Relaxed structures from a DFT study of SiMe3(OEt) adsorbed on Mo(110), with half a layer of O in threefold hollows (2×1)

They can include metastable forms and reference structures, such as a clean host or a free molecule. Learned potentials proposed many of the starting structures, and made any amorphous part.

A slab (C5H14Mo64O9Si), relaxed in r2SCAN+rVV10 with the first 32 atoms held:
93
Lattice="10.8912 0 0 -3.6304 10.2683 0 0 0 32" pbc="T T F"
Mo 0.908 1.284 5
Mo 3.63 1.284 5
Mo 6.353 1.284 5
Mo 9.076 1.284 5
Mo 0 3.851 5
Mo 2.723 3.851 5
Mo 5.446 3.851 5
Mo 8.168 3.851 5
Mo -0.908 6.418 5
Mo 1.815 6.418 5
Mo 4.538 6.418 5
Mo 7.261 6.418 5
Mo -1.815 8.985 5
Mo 0.908 8.985 5
Mo 3.63 8.985 5
Mo 6.353 8.985 5
Mo 0 0 7.223
Mo 2.723 0 7.223
Mo 5.446 0 7.223
Mo 8.168 0 7.223
Mo -0.908 2.567 7.223
Mo 1.815 2.567 7.223
Mo 4.538 2.567 7.223
Mo 7.261 2.567 7.223
Mo -1.815 5.134 7.223
Mo 0.908 5.134 7.223
Mo 3.63 5.134 7.223
Mo 6.353 5.134 7.223
Mo -2.723 7.701 7.223
Mo 0 7.701 7.223
Mo 2.723 7.701 7.223
Mo 5.446 7.701 7.223
Mo 3.611 1.3 9.427
Mo 9.057 1.299 9.423
Mo 2.703 3.867 9.424
Mo 8.151 3.865 9.428
Mo 1.795 6.433 9.429
Mo 7.241 6.435 9.438
Mo 0.889 8.999 9.429
Mo 6.339 8.992 9.44
Mo 0.903 1.294 9.476
Mo 6.348 1.291 9.482
Mo -0.007 3.861 9.484
Mo 5.442 3.857 9.479
Mo -0.922 6.431 9.492
Mo 4.535 6.425 9.487
Mo -1.823 8.992 9.497
Mo 3.632 8.988 9.485
Mo 5.334 0.079 11.628
Mo 10.78 0.094 11.611
Mo 4.426 2.644 11.625
Mo 9.876 2.648 11.629
Mo 3.511 5.207 11.624
Mo 8.963 5.212 11.63
Mo 2.607 7.781 11.628
Mo 1.834 2.541 11.692
Mo 7.28 2.531 11.691
Mo 0.923 5.103 11.697
Mo 6.358 5.098 11.678
Mo 0.022 7.674 11.7
Mo 5.472 7.669 11.731
Mo 8.061 7.765 11.679
Mo -0.888 10.235 11.697
Mo 4.545 10.238 11.68
O 1.332 0.926 12.808
O 6.755 0.908 12.813
O 0.391 3.477 12.817
O 5.845 3.467 12.809
O 4.924 6.018 12.815
O -0.496 6.051 12.818
O -1.401 8.625 12.837
O 4.02 8.618 12.813
H 6.489 9.915 13.712
H 7.253 4.744 14.292
O 6.739 7.98 14.304
H 8.794 5.627 14.517
C 6.644 9.366 14.662
C 7.836 5.367 14.973
H 4.542 9.338 15.116
H -3.29 9.712 15.06
H 4.637 5.994 15.357
C 5.469 9.719 15.546
H 9.027 0.539 15.61
Si 6.915 6.862 15.575
H 8.054 4.742 15.846
C 5.241 6.346 16.197
H -1.953 7.956 16.471
H 5.58 9.331 16.558
H 4.696 7.146 16.697
H 5.347 5.518 16.904
C 7.975 7.654 16.892
H 7.53 8.524 17.375
H 8.179 6.916 17.672

A slab (C5H14Mo64O9Si), relaxed in r2SCAN+rVV10 with the first 32 atoms held:
93
Lattice="10.8912 0 0 -3.6304 10.2683 0 0 0 32" pbc="T T F"
Mo 0.908 1.284 5
Mo 3.63 1.284 5
Mo 6.353 1.284 5
Mo 9.076 1.284 5
Mo 0 3.851 5
Mo 2.723 3.851 5
Mo 5.446 3.851 5
Mo 8.168 3.851 5
Mo -0.908 6.418 5
Mo 1.815 6.418 5
Mo 4.538 6.418 5
Mo 7.261 6.418 5
Mo -1.815 8.985 5
Mo 0.908 8.985 5
Mo 3.63 8.985 5
Mo 6.353 8.985 5
Mo 0 0 7.223
Mo 2.723 0 7.223
Mo 5.446 0 7.223
Mo 8.168 0 7.223
Mo -0.908 2.567 7.223
Mo 1.815 2.567 7.223
Mo 4.538 2.567 7.223
Mo 7.261 2.567 7.223
Mo -1.815 5.134 7.223
Mo 0.908 5.134 7.223
Mo 3.63 5.134 7.223
Mo 6.353 5.134 7.223
Mo -2.723 7.701 7.223
Mo 0 7.701 7.223
Mo 2.723 7.701 7.223
Mo 5.446 7.701 7.223
Mo 3.611 1.296 9.425
Mo 9.055 1.3 9.427
Mo 2.706 3.874 9.441
Mo 8.148 3.864 9.427
Mo 1.807 6.424 9.443
Mo 7.243 6.432 9.426
Mo 0.889 9 9.425
Mo 6.335 9.005 9.424
Mo 0.905 1.292 9.479
Mo 6.345 1.292 9.485
Mo -0.002 3.859 9.487
Mo 5.429 3.868 9.489
Mo -0.908 6.424 9.483
Mo 4.532 6.425 9.497
Mo -1.82 8.991 9.482
Mo 3.624 8.995 9.479
Mo 5.338 0.08 11.63
Mo 10.78 0.078 11.626
Mo 4.426 2.647 11.611
Mo 9.862 2.64 11.63
Mo 8.952 5.21 11.625
Mo 2.615 7.789 11.61
Mo 8.062 7.783 11.626
Mo 1.814 2.53 11.679
Mo 7.275 2.532 11.697
Mo 0.917 5.099 11.706
Mo 6.372 5.106 11.691
Mo 3.511 5.197 11.73
Mo 0.015 7.671 11.686
Mo 5.472 7.674 11.684
Mo -0.889 10.234 11.692
Mo 4.554 10.241 11.695
O 1.306 0.901 12.811
O 6.741 0.908 12.821
O 0.382 3.467 12.812
O 5.845 3.477 12.81
O -0.521 6.038 12.808
O 4.993 6.081 12.832
O -1.412 8.612 12.813
O 4.051 8.614 12.809
H 2.901 2.937 13.851
H 1.99 8.123 14.136
O 2.77 4.925 14.302
H 0.559 7.179 14.636
C 2.888 3.561 14.762
C 1.553 7.516 14.935
H 5.028 3.597 14.983
H 4.722 7.355 15.096
H 1.982 3.284 15.308
C 4.15 3.28 15.545
Si 2.641 6.122 15.508
H 4.225 2.203 15.715
H 1.43 8.198 15.785
C 4.321 6.789 15.939
H 5.039 6.008 16.189
H 4.15 3.774 16.517
H 0.785 4.99 16.692
H 4.242 7.466 16.794
C 1.768 5.372 16.98
H 2.311 4.57 17.479
H 1.603 6.163 17.717

A slab (C5H14Mo64O9Si), relaxed in r2SCAN+rVV10 with the first 32 atoms held:
93
Lattice="10.8912 0 0 -3.6304 10.2683 0 0 0 32" pbc="T T F"
Mo 0.908 1.284 5
Mo 3.63 1.284 5
Mo 6.353 1.284 5
Mo 9.076 1.284 5
Mo 0 3.851 5
Mo 2.723 3.851 5
Mo 5.446 3.851 5
Mo 8.168 3.851 5
Mo -0.908 6.418 5
Mo 1.815 6.418 5
Mo 4.538 6.418 5
Mo 7.261 6.418 5
Mo -1.815 8.985 5
Mo 0.908 8.985 5
Mo 3.63 8.985 5
Mo 6.353 8.985 5
Mo 0 0 7.223
Mo 2.723 0 7.223
Mo 5.446 0 7.223
Mo 8.168 0 7.223
Mo -0.908 2.567 7.223
Mo 1.815 2.567 7.223
Mo 4.538 2.567 7.223
Mo 7.261 2.567 7.223
Mo -1.815 5.134 7.223
Mo 0.908 5.134 7.223
Mo 3.63 5.134 7.223
Mo 6.353 5.134 7.223
Mo -2.723 7.701 7.223
Mo 0 7.701 7.223
Mo 2.723 7.701 7.223
Mo 5.446 7.701 7.223
Mo 3.611 1.297 9.427
Mo 9.055 1.302 9.426
Mo 2.709 3.872 9.445
Mo 8.148 3.866 9.429
Mo 1.81 6.422 9.443
Mo 7.243 6.432 9.425
Mo 0.888 9 9.424
Mo 6.334 9.004 9.421
Mo 0.903 1.292 9.478
Mo 6.345 1.293 9.484
Mo -0.003 3.857 9.487
Mo 5.428 3.868 9.493
Mo -0.909 6.423 9.481
Mo 4.53 6.424 9.5
Mo -1.821 8.992 9.481
Mo 3.623 8.997 9.475
Mo 5.334 0.079 11.63
Mo 10.773 0.076 11.618
Mo 9.86 2.641 11.632
Mo 4.417 2.651 11.623
Mo 8.954 5.216 11.63
Mo 2.61 7.785 11.608
Mo 8.061 7.779 11.623
Mo 1.816 2.529 11.683
Mo 7.27 2.536 11.698
Mo 0.911 5.09 11.692
Mo 6.373 5.109 11.689
Mo 0.01 7.668 11.682
Mo 5.467 7.676 11.679
Mo -0.89 10.231 11.69
Mo 4.55 10.246 11.689
Mo 3.51 5.184 11.758
O 1.295 0.893 12.8
O 6.735 0.909 12.82
O 0.388 3.462 12.816
O 5.849 3.484 12.819
O -0.503 6.043 12.812
O 5.012 6.09 12.84
O -1.417 8.609 12.81
O 4.041 8.623 12.795
H 1.941 7.081 13.771
H 3.893 2.165 14.224
O 2.744 5.262 14.262
H 2.155 2.173 14.612
C 2.24 6.549 14.692
H 4.178 7.445 14.946
C 3.146 2.453 14.971
H 5.659 4.518 15.085
H 1.306 6.39 15.241
Si 3.264 4.222 15.512
C 3.223 7.396 15.464
H 2.826 8.411 15.536
H 3.355 1.836 15.853
C 5.028 4.584 15.974
H 5.176 5.563 16.428
H 3.379 7.022 16.476
H 1.055 4.22 16.62
H 5.375 3.825 16.682
C 2.079 4.425 16.941
H 2.098 5.408 17.412
H 2.332 3.69 17.71

A slab (C5H14Mo64O9Si), relaxed in r2SCAN+rVV10 with the first 32 atoms held:
93
Lattice="10.8912 0 0 -3.6304 10.2683 0 0 0 32" pbc="T T F"
Mo 0.908 1.284 5
Mo 3.63 1.284 5
Mo 6.353 1.284 5
Mo 9.076 1.284 5
Mo 0 3.851 5
Mo 2.723 3.851 5
Mo 5.446 3.851 5
Mo 8.168 3.851 5
Mo -0.908 6.418 5
Mo 1.815 6.418 5
Mo 4.538 6.418 5
Mo 7.261 6.418 5
Mo -1.815 8.985 5
Mo 0.908 8.985 5
Mo 3.63 8.985 5
Mo 6.353 8.985 5
Mo 0 0 7.223
Mo 2.723 0 7.223
Mo 5.446 0 7.223
Mo 8.168 0 7.223
Mo -0.908 2.567 7.223
Mo 1.815 2.567 7.223
Mo 4.538 2.567 7.223
Mo 7.261 2.567 7.223
Mo -1.815 5.134 7.223
Mo 0.908 5.134 7.223
Mo 3.63 5.134 7.223
Mo 6.353 5.134 7.223
Mo -2.723 7.701 7.223
Mo 0 7.701 7.223
Mo 2.723 7.701 7.223
Mo 5.446 7.701 7.223
Mo 3.61 1.301 9.425
Mo 9.058 1.297 9.427
Mo 2.702 3.867 9.43
Mo 8.151 3.868 9.438
Mo 1.797 6.431 9.429
Mo 7.247 6.427 9.438
Mo 0.889 9 9.425
Mo 6.334 9 9.427
Mo 0.9 1.294 9.484
Mo 6.349 1.291 9.479
Mo -0.012 3.863 9.492
Mo 5.443 3.859 9.485
Mo -0.917 6.424 9.495
Mo 4.537 6.423 9.486
Mo -1.822 8.995 9.478
Mo 3.626 8.992 9.482
Mo 5.333 0.077 11.622
Mo 10.781 0.084 11.629
Mo 4.419 2.643 11.623
Mo 9.873 2.645 11.632
Mo 3.516 5.214 11.634
Mo 2.614 7.781 11.628
Mo 8.056 7.786 11.62
Mo 1.829 2.538 11.7
Mo 7.273 2.533 11.682
Mo 0.93 5.106 11.7
Mo 6.373 5.102 11.711
Mo 8.965 5.206 11.68
Mo 0.022 7.673 11.689
Mo 5.457 7.669 11.691
Mo -0.891 10.246 11.688
Mo 4.557 10.233 11.693
O 1.3 0.911 12.817
O 6.745 0.901 12.804
O 0.398 3.484 12.82
O 5.839 3.462 12.805
O 4.937 6.045 12.818
O -0.484 6.067 12.825
O -1.404 8.627 12.795
O 4.029 8.612 12.814
H 7.29 7.32 13.895
H 7.926 2.217 14.377
O 7.83 5.458 14.539
H 9.478 3.015 14.746
C 7.551 6.825 14.854
H -1.262 7.344 14.943
C 8.487 2.763 15.137
H 5.29 3.681 15.106
H 6.637 6.896 15.458
C -2.178 7.548 15.495
H -2.357 8.625 15.464
Si 7.604 4.286 15.73
H 8.632 2.072 15.973
C 5.785 4.022 16.015
H 5.293 4.941 16.345
H -2.041 7.25 16.532
H 5.63 3.273 16.796
H -1.445 5.034 17.242
C 8.383 4.81 17.347
H 7.89 5.673 17.798
H 8.287 3.98 18.052

A slab (C5H14Mo64O9Si), relaxed in r2SCAN+rVV10 with the first 32 atoms held:
93
Lattice="10.8912 0 0 -3.6304 10.2683 0 0 0 32" pbc="T T F"
Mo 0.908 1.284 5
Mo 3.63 1.284 5
Mo 6.353 1.284 5
Mo 9.076 1.284 5
Mo 0 3.851 5
Mo 2.723 3.851 5
Mo 5.446 3.851 5
Mo 8.168 3.851 5
Mo -0.908 6.418 5
Mo 1.815 6.418 5
Mo 4.538 6.418 5
Mo 7.261 6.418 5
Mo -1.815 8.985 5
Mo 0.908 8.985 5
Mo 3.63 8.985 5
Mo 6.353 8.985 5
Mo 0 0 7.223
Mo 2.723 0 7.223
Mo 5.446 0 7.223
Mo 8.168 0 7.223
Mo -0.908 2.567 7.223
Mo 1.815 2.567 7.223
Mo 4.538 2.567 7.223
Mo 7.261 2.567 7.223
Mo -1.815 5.134 7.223
Mo 0.908 5.134 7.223
Mo 3.63 5.134 7.223
Mo 6.353 5.134 7.223
Mo -2.723 7.701 7.223
Mo 0 7.701 7.223
Mo 2.723 7.701 7.223
Mo 5.446 7.701 7.223
Mo 3.611 1.298 9.418
Mo 9.061 1.304 9.442
Mo 2.705 3.863 9.416
Mo 8.149 3.865 9.449
Mo 1.789 6.437 9.418
Mo 7.257 6.432 9.449
Mo 0.89 9.009 9.428
Mo 6.34 9 9.429
Mo 0.906 1.288 9.481
Mo 6.347 1.293 9.484
Mo 5.431 3.843 9.456
Mo -0.012 3.863 9.488
Mo -0.927 6.43 9.524
Mo 4.533 6.424 9.463
Mo -1.818 9.001 9.475
Mo 3.621 8.998 9.479
Mo 10.783 0.033 11.628
Mo 5.332 0.108 11.635
Mo 4.446 2.671 11.612
Mo 9.88 2.689 11.647
Mo 3.517 5.243 11.594
Mo 5.391 7.716 11.642
Mo 2.591 7.784 11.632
Mo 1.847 2.522 11.682
Mo 7.264 2.551 11.706
Mo 0.939 5.101 11.663
Mo 6.349 5.133 11.682
Mo 8.997 5.153 11.704
Mo 0.003 7.659 11.686
Mo 8.016 7.787 11.68
Mo -0.894 10.214 11.687
Mo 4.555 10.26 11.7
O 1.3 0.896 12.796
O 6.746 0.92 12.821
O 0.467 3.464 12.822
O 5.86 3.481 12.843
O 4.921 6.068 12.789
O -1.365 8.615 12.846
O 3.996 8.632 12.819
O -0.284 6.019 13.119
O 7.712 6.094 13.108
H 2.445 4.854 14.471
C 7.455 6.066 14.539
H 2.593 6.623 14.53
H 5.835 7.501 14.596
H 6.801 5.21 14.725
H 7.46 8.215 14.729
Si 0.191 5.918 14.759
H -1.41 3.997 14.909
C 2.043 5.764 14.924
H 8.405 5.893 15.038
C 6.835 7.361 15.006
H 0.285 8.342 15.153
C -0.593 4.397 15.514
H -1.341 7.777 15.488
H 0.155 3.606 15.586
C -0.289 7.516 15.582
H 2.258 5.709 15.998
H 6.755 7.342 16.096
H -0.98 4.599 16.516
H -0.042 7.455 16.647

A slab (C5H14Mo64O9Si), relaxed in rev-vdW-DF2 with the first 32 atoms held:
93
Lattice="10.9054 0 0 -3.6351 10.2817 0 0 0 32.0416" pbc="T T F"
Mo 0.909 1.286 5.007
Mo 3.635 1.286 5.007
Mo 6.361 1.286 5.007
Mo 9.088 1.286 5.007
Mo 0 3.856 5.007
Mo 2.727 3.856 5.007
Mo 5.453 3.856 5.007
Mo 8.179 3.856 5.007
Mo -0.909 6.426 5.007
Mo 1.817 6.426 5.007
Mo 4.544 6.426 5.007
Mo 7.27 6.426 5.007
Mo -1.817 8.997 5.007
Mo 0.909 8.997 5.007
Mo 3.635 8.997 5.007
Mo 6.361 8.997 5.007
Mo 0 0 7.232
Mo 2.727 0 7.232
Mo 5.453 0 7.232
Mo 8.179 0 7.232
Mo -0.909 2.57 7.232
Mo 1.817 2.57 7.232
Mo 4.544 2.57 7.232
Mo 7.27 2.57 7.232
Mo -1.817 5.141 7.232
Mo 0.909 5.141 7.232
Mo 3.635 5.141 7.232
Mo 6.361 5.141 7.232
Mo -2.727 7.711 7.232
Mo 0 7.711 7.232
Mo 2.727 7.711 7.232
Mo 5.453 7.711 7.232
Mo 3.615 1.302 9.438
Mo 9.069 1.301 9.436
Mo 2.706 3.873 9.435
Mo 8.16 3.871 9.439
Mo 1.796 6.442 9.44
Mo 7.25 6.445 9.448
Mo 0.888 9.012 9.439
Mo 0.903 1.296 9.489
Mo 6.355 1.293 9.494
Mo -0.008 3.866 9.495
Mo 5.447 3.863 9.492
Mo -0.923 6.439 9.503
Mo 4.54 6.435 9.5
Mo -1.828 9.004 9.509
Mo 3.634 9.001 9.496
Mo 6.346 9.005 9.451
Mo 5.339 0.087 11.643
Mo 10.792 0.095 11.633
Mo 4.429 2.657 11.642
Mo 9.885 2.657 11.644
Mo 3.512 5.22 11.641
Mo 8.971 5.226 11.644
Mo 2.607 7.798 11.643
Mo 7.281 2.542 11.702
Mo 1.828 2.553 11.701
Mo 0.916 5.117 11.705
Mo 6.359 5.111 11.689
Mo 0.014 7.692 11.707
Mo 5.467 7.683 11.733
Mo 8.065 7.782 11.694
Mo -0.896 10.259 11.705
Mo 4.545 10.257 11.694
O 1.335 0.933 12.832
O 6.768 0.914 12.838
O 0.395 3.487 12.84
O 5.857 3.479 12.835
O 4.932 6.035 12.836
O -0.494 6.066 12.838
O 4.029 8.631 12.838
O -1.396 8.644 12.854
H 6.572 9.891 13.799
H 7.436 4.786 14.298
O 6.83 7.961 14.427
H -1.937 5.645 14.68
C 6.704 9.352 14.767
C 7.98 5.358 15.066
H 4.579 9.297 15.174
H -3.255 9.724 15.193
H 4.753 5.895 15.424
C 5.498 9.695 15.624
H 9.044 0.51 15.684
Si 7.017 6.827 15.694
H 8.14 4.666 15.912
C 5.334 6.264 16.283
H -1.899 7.973 16.646
H 5.593 9.311 16.649
H 4.757 7.061 16.77
H 5.444 5.435 17
C 8.041 7.628 17.049
H 7.551 8.479 17.543
H 8.258 6.877 17.824

A slab (C5H14Mo64O9Si), relaxed in vdW-DF2 with the first 32 atoms held:
93
Lattice="11.1831 0 0 -3.7277 10.5435 0 0 0 32.8576" pbc="T T F"
Mo 0.932 1.318 5.134
Mo 3.727 1.318 5.134
Mo 6.523 1.318 5.134
Mo 9.319 1.318 5.134
Mo 0 3.954 5.134
Mo 2.796 3.954 5.134
Mo 5.592 3.954 5.134
Mo 8.387 3.954 5.134
Mo -0.932 6.59 5.134
Mo 1.864 6.59 5.134
Mo 4.66 6.59 5.134
Mo 7.456 6.59 5.134
Mo -1.864 9.226 5.134
Mo 0.932 9.226 5.134
Mo 3.727 9.226 5.134
Mo 6.523 9.226 5.134
Mo 0 0 7.417
Mo 2.796 0 7.417
Mo 5.592 0 7.417
Mo 8.387 0 7.417
Mo -0.932 2.636 7.417
Mo 1.864 2.636 7.417
Mo 4.66 2.636 7.417
Mo 7.456 2.636 7.417
Mo -1.864 5.272 7.417
Mo 0.932 5.272 7.417
Mo 3.727 5.272 7.417
Mo 6.523 5.272 7.417
Mo -2.796 7.907 7.417
Mo 0 7.907 7.417
Mo 2.796 7.907 7.417
Mo 5.592 7.907 7.417
Mo 0.928 1.327 9.736
Mo 3.706 1.336 9.681
Mo 6.52 1.326 9.739
Mo 9.298 1.335 9.678
Mo -0.004 3.962 9.74
Mo 2.774 3.971 9.68
Mo 5.59 3.961 9.737
Mo 8.368 3.969 9.681
Mo -0.939 6.6 9.743
Mo 1.842 6.606 9.682
Mo 4.658 6.599 9.742
Mo 7.434 6.609 9.685
Mo -1.869 9.232 9.748
Mo 0.911 9.242 9.682
Mo 3.728 9.231 9.74
Mo 6.506 9.239 9.689
Mo 5.461 0.087 11.944
Mo 11.05 0.098 11.932
Mo 4.528 2.722 11.944
Mo 10.122 2.718 11.947
Mo 3.589 5.352 11.941
Mo 9.186 5.36 11.94
Mo 2.66 7.993 11.944
Mo 1.896 2.603 12.01
Mo 7.488 2.595 12.009
Mo 0.96 5.233 12.014
Mo 6.546 5.231 11.996
Mo 0.035 7.872 12.015
Mo 5.628 7.868 12.031
Mo 8.257 7.982 11.971
Mo -0.898 10.507 12.012
Mo 4.687 10.505 12.003
O 1.356 0.938 13.129
O 6.937 0.926 13.136
O 0.402 3.562 13.138
O 6.005 3.56 13.132
O -0.52 6.204 13.136
O 5.06 6.185 13.129
O -1.447 8.847 13.14
O 4.13 8.836 13.133
H 7.159 10.067 14.595
H 7.657 4.963 14.811
O 7.032 8.099 15.159
H 9.112 5.833 15.342
H 4.797 9.638 15.43
C 6.965 9.512 15.518
C 8.13 5.47 15.656
H 4.844 5.923 15.677
C 5.61 9.931 16.097
H 9.316 0.475 16.216
H -3.399 9.754 16.203
Si 7.05 6.861 16.326
H 8.282 4.712 16.432
C 5.295 6.237 16.622
H 4.656 7.009 17.061
H 5.435 9.483 17.078
H 5.298 5.378 17.3
H -2.354 7.887 17.768
C 7.816 7.509 17.931
H 7.229 8.307 18.392
H 7.883 6.693 18.657

A slab (C5H14Mo64O9Si), relaxed in rev-vdW-DF2 with the first 32 atoms held:
93
Lattice="10.9054 0 0 -3.6351 10.2817 0 0 0 32.0416" pbc="T T F"
Mo 0.909 1.286 5.007
Mo 3.635 1.286 5.007
Mo 6.361 1.286 5.007
Mo 9.088 1.286 5.007
Mo 0 3.856 5.007
Mo 2.727 3.856 5.007
Mo 5.453 3.856 5.007
Mo 8.179 3.856 5.007
Mo -0.909 6.426 5.007
Mo 1.817 6.426 5.007
Mo 4.544 6.426 5.007
Mo 7.27 6.426 5.007
Mo -1.817 8.997 5.007
Mo 0.909 8.997 5.007
Mo 3.635 8.997 5.007
Mo 6.361 8.997 5.007
Mo 0 0 7.232
Mo 2.727 0 7.232
Mo 5.453 0 7.232
Mo 8.179 0 7.232
Mo -0.909 2.57 7.232
Mo 1.817 2.57 7.232
Mo 4.544 2.57 7.232
Mo 7.27 2.57 7.232
Mo -1.817 5.141 7.232
Mo 0.909 5.141 7.232
Mo 3.635 5.141 7.232
Mo 6.361 5.141 7.232
Mo -2.727 7.711 7.232
Mo 0 7.711 7.232
Mo 2.727 7.711 7.232
Mo 5.453 7.711 7.232
Mo 3.614 1.302 9.442
Mo 9.068 1.301 9.43
Mo 2.711 3.874 9.435
Mo 1.798 6.44 9.417
Mo 0.893 9.011 9.437
Mo 0.906 1.304 9.483
Mo 6.353 1.296 9.491
Mo -0.005 3.863 9.493
Mo 5.447 3.868 9.499
Mo 8.163 3.882 9.454
Mo -0.916 6.436 9.493
Mo 4.537 6.424 9.478
Mo 7.238 6.441 9.459
Mo -1.834 9.008 9.518
Mo 3.636 8.997 9.487
Mo 6.356 9.012 9.468
Mo 9.894 2.605 11.645
Mo 4.423 2.659 11.632
Mo 3.513 5.275 11.601
Mo 2.644 7.807 11.628
Mo 8.121 0.008 11.667
Mo 5.317 0.093 11.652
Mo 10.734 0.116 11.681
Mo 1.818 2.517 11.692
Mo 7.274 2.567 11.7
Mo 0.945 5.099 11.696
Mo 6.354 5.131 11.727
Mo 8.97 5.281 11.661
Mo 0.033 7.683 11.685
Mo 8.119 7.73 11.695
Mo -0.904 10.241 11.699
Mo 5.438 7.701 11.77
O 6.747 0.946 12.837
O 0.388 3.468 12.828
O 5.851 3.476 12.84
O -0.453 6.034 12.84
O 1.358 0.915 12.861
O -1.326 8.601 12.86
O 4.024 8.676 12.859
O 4.96 5.96 13.133
O 6.899 8.73 13.108
C 7.104 8.863 14.551
H 10.403 0.715 14.697
H 4.045 3.223 14.718
H 2.641 4.329 14.655
H -2.716 8.958 14.701
Si 4.787 5.619 14.819
H 5.281 10.012 14.866
H 7.289 5.842 15.043
H 6.76 7.924 15.006
C 3.637 4.17 15.097
C 6.355 10.06 15.099
H 2.961 7.241 15.216
H 6.736 4.178 15.295
H 4.514 8.054 15.447
C 6.492 5.232 15.495
C 3.982 7.11 15.609
H 3.496 4.065 16.187
H 6.471 10.081 16.194
H 6.52 5.393 16.584
H 3.903 6.936 16.694

A slab (C5H14Mo64O9Si), relaxed in vdW-DF2 with the first 32 atoms held:
93
Lattice="11.1831 0 0 -3.7277 10.5435 0 0 0 32.8576" pbc="T T F"
Mo 0.932 1.318 5.134
Mo 3.727 1.318 5.134
Mo 6.523 1.318 5.134
Mo 9.319 1.318 5.134
Mo 0 3.954 5.134
Mo 2.796 3.954 5.134
Mo 5.592 3.954 5.134
Mo 8.387 3.954 5.134
Mo -0.932 6.59 5.134
Mo 1.864 6.59 5.134
Mo 4.66 6.59 5.134
Mo 7.456 6.59 5.134
Mo -1.864 9.226 5.134
Mo 0.932 9.226 5.134
Mo 3.727 9.226 5.134
Mo 6.523 9.226 5.134
Mo 0 0 7.417
Mo 2.796 0 7.417
Mo 5.592 0 7.417
Mo 8.387 0 7.417
Mo -0.932 2.636 7.417
Mo 1.864 2.636 7.417
Mo 4.66 2.636 7.417
Mo 7.456 2.636 7.417
Mo -1.864 5.272 7.417
Mo 0.932 5.272 7.417
Mo 3.727 5.272 7.417
Mo 6.523 5.272 7.417
Mo -2.796 7.907 7.417
Mo 0 7.907 7.417
Mo 2.796 7.907 7.417
Mo 5.592 7.907 7.417
Mo 0.932 1.339 9.728
Mo 3.706 1.337 9.681
Mo 6.52 1.329 9.731
Mo 9.298 1.334 9.665
Mo -0.001 3.96 9.735
Mo 2.782 3.975 9.676
Mo 5.59 3.966 9.743
Mo 8.375 3.983 9.701
Mo -0.938 6.603 9.735
Mo 1.843 6.605 9.654
Mo 4.657 6.588 9.725
Mo 7.42 6.606 9.7
Mo 0.919 9.241 9.679
Mo 3.732 9.226 9.729
Mo 6.523 9.243 9.714
Mo -1.876 9.236 9.763
Mo 5.434 0.096 11.947
Mo 10.143 2.648 11.949
Mo 4.527 2.717 11.928
Mo 3.586 5.415 11.898
Mo 2.704 7.994 11.923
Mo 10.98 0.136 11.98
Mo 1.893 2.571 11.997
Mo 7.479 2.619 12.001
Mo 0.988 5.216 11.995
Mo 6.524 5.252 12.036
Mo 9.178 5.437 11.96
Mo 0.059 7.868 11.983
Mo 8.315 7.906 12.002
Mo -0.904 10.489 12.001
Mo 4.613 10.54 11.962
Mo 5.591 7.874 12.076
O 6.919 0.956 13.133
O 0.389 3.543 13.121
O 5.999 3.546 13.136
O -0.458 6.172 13.136
O 1.404 0.932 13.157
O -1.351 8.807 13.155
O 4.124 8.883 13.153
O 5.075 6.083 13.491
O 7.094 8.97 13.452
C 7.34 9.099 14.918
H -2.764 9.194 15.038
H 10.728 0.691 15.11
H 4.187 3.389 15.148
H 2.781 4.472 15.119
Si 4.928 5.79 15.193
H 5.528 10.251 15.295
H 7.008 8.166 15.369
C 3.785 4.328 15.531
H 7.427 6.068 15.489
C 6.599 10.298 15.502
H 6.929 4.383 15.622
H 3.116 7.443 15.62
H 4.673 8.24 15.776
C 6.647 5.408 15.876
C 4.141 7.312 15.979
H 3.676 4.227 16.617
H 6.738 10.3 16.587
H 6.647 5.499 16.968
H 4.097 7.171 17.064
